Relaxed structures: AgSbO3/NaSbO3 on LaAl0.5Ga0.5O3(001)

Each layer is strained to the substrate's lattice, and an alloy is one ordered cell. In a superlattice, the layers' middles were held while the interfaces relaxed.

Bulk AgSbO3, strained in its (001) plane, started from a⁻a⁻c⁺ tilts (AgSbO3), relaxed in r2SCAN:
{"group": "Pnma", "cell": {"a": 5.436, "b": 7.892, "c": 5.436}, "sites": [["Ag", "4c", 0.0178, 0.75, 0.4993], ["O", "4c", 0.0148, 0.25, 0.0716], ["O", "8d", 0.2057, 0.0371, 0.7049], ["Sb", "4a", 0, 0, 0]]}

Bulk AgSbO3, strained in its (001) plane, started from a⁻a⁻c⁻ tilts (AgSbO3), relaxed in r2SCAN:
{"group": "C2/c", "cell": {"a": 9.572, "b": 5.436, "c": 5.436, "beta": 124.33}, "sites": [["Ag", "4e", 0, 0.2477, 0.75], ["O", "4e", 0, 0.1845, 0.25], ["O", "8f", 0.2181, 0.4491, 0.7692], ["Sb", "4d", 0.25, 0.25, 0.5]]}

A superlattice of the two layers (11 Ag, 13 Na, 72 O and 24 Sb atoms), relaxed in r2SCAN:
120
Lattice="5.436 0 0 0 5.436 0 0 0.1055 46.6849" pbc="T T T"
Sb 0.002 0.012 0.013
Sb 2.713 2.73 0.013
O 3.79 1.077 0.266
O 4.362 3.795 0.266
O 0.379 0.02 1.979
Ag 0.005 2.721 1.971
O 2.337 2.738 1.979
Ag 2.71 5.439 1.972
O 4.347 1.65 3.694
O 3.806 4.368 3.694
Sb 0.001 0.019 3.954
Sb 2.716 2.737 3.954
O 1.631 1.106 4.214
O 1.085 3.824 4.214
Ag 2.731 0.029 5.929
O 5.077 0.03 5.929
O 3.076 2.748 5.929
Ag 5.422 2.747 5.93
O 1.082 1.674 7.653
O 1.636 4.392 7.653
Sb 0 0.038 7.905
Sb 2.718 2.756 7.905
O 3.8 1.121 8.158
O 4.354 3.839 8.158
O 0.356 0.048 9.881
Ag 2.705 0.048 9.881
Ag 0.013 2.766 9.881
O 2.362 2.766 9.881
O 4.354 1.693 11.605
O 3.8 4.411 11.605
Sb 0 0.058 11.858
Sb 2.718 2.776 11.858
O 1.636 1.14 12.11
O 1.082 3.858 12.11
Ag 2.731 0.067 13.834
O 5.08 0.067 13.834
O 3.074 2.785 13.834
Ag 5.423 2.785 13.834
O 1.631 4.429 15.546
O 1.082 1.713 15.56
Sb 0 0.078 15.81
Sb 2.716 2.797 15.807
O 3.803 1.165 16.072
O 4.348 3.882 16.059
O 0.366 0.063 17.784
Ag 2.709 0.089 17.792
Ag 0.012 2.816 17.786
O 2.348 2.823 17.782
O 4.342 1.724 19.468
O 3.794 4.461 19.535
Sb 2.717 2.813 19.748
Sb 0.004 0.103 19.757
O 1.623 1.199 20.035
O 1.134 3.95 20.068
Na 2.735 0.099 21.7
O 5.02 0.105 21.708
O 3.115 2.804 21.706
Ag 5.43 2.828 21.718
O 1.12 1.708 23.364
O 1.645 4.457 23.372
Sb 0.008 0.091 23.65
Sb 2.723 2.82 23.658
O 3.834 1.22 23.971
O 4.318 3.952 24.01
O 0.46 0.226 25.577
Na 5.406 2.617 25.582
O 2.258 2.934 25.579
Na 2.75 5.347 25.572
O 3.824 1.215 27.156
O 4.333 3.932 27.158
Sb 5.435 0.102 27.496
Sb 2.721 2.82 27.498
O 1.108 1.705 27.837
O 1.613 4.423 27.836
Na 2.681 0.305 29.414
O 3.193 2.697 29.416
Na 0.038 3.023 29.414
O 4.963 5.416 29.416
O 1.108 1.706 30.99
O 1.61 4.424 30.99
Sb 0 0.106 31.334
Sb 2.718 2.824 31.334
O 3.826 1.223 31.677
O 4.328 3.941 31.677
O 0.475 0.23 33.252
Na 5.398 2.622 33.252
O 2.243 2.948 33.252
Na 2.756 5.34 33.252
O 3.826 1.223 34.828
O 4.328 3.941 34.828
Sb 0 0.106 35.171
Sb 2.718 2.824 35.171
O 1.108 1.706 35.515
O 1.61 4.424 35.515
Na 2.68 0.307 37.09
O 3.193 2.699 37.09
Na 0.038 3.025 37.09
O 4.961 5.417 37.09
O 1.107 1.709 38.666
O 1.61 4.427 38.666
Sb 5.435 0.108 39.009
Sb 2.718 2.826 39.009
O 3.824 1.223 39.353
O 4.329 3.941 39.353
O 0.471 0.236 40.928
Na 5.399 2.629 40.932
O 2.246 2.954 40.928
Na 2.754 5.347 40.932
O 3.822 1.229 42.513
O 4.33 3.947 42.513
Sb 0.001 0.116 42.848
Sb 2.714 2.834 42.848
O 1.101 1.723 43.185
O 1.614 4.441 43.184
Na 2.691 0.31 44.765
O 3.169 2.717 44.77
Na 0.025 3.028 44.765
O 4.982 5.435 44.77
O 1.118 1.701 46.35
O 1.597 4.419 46.349
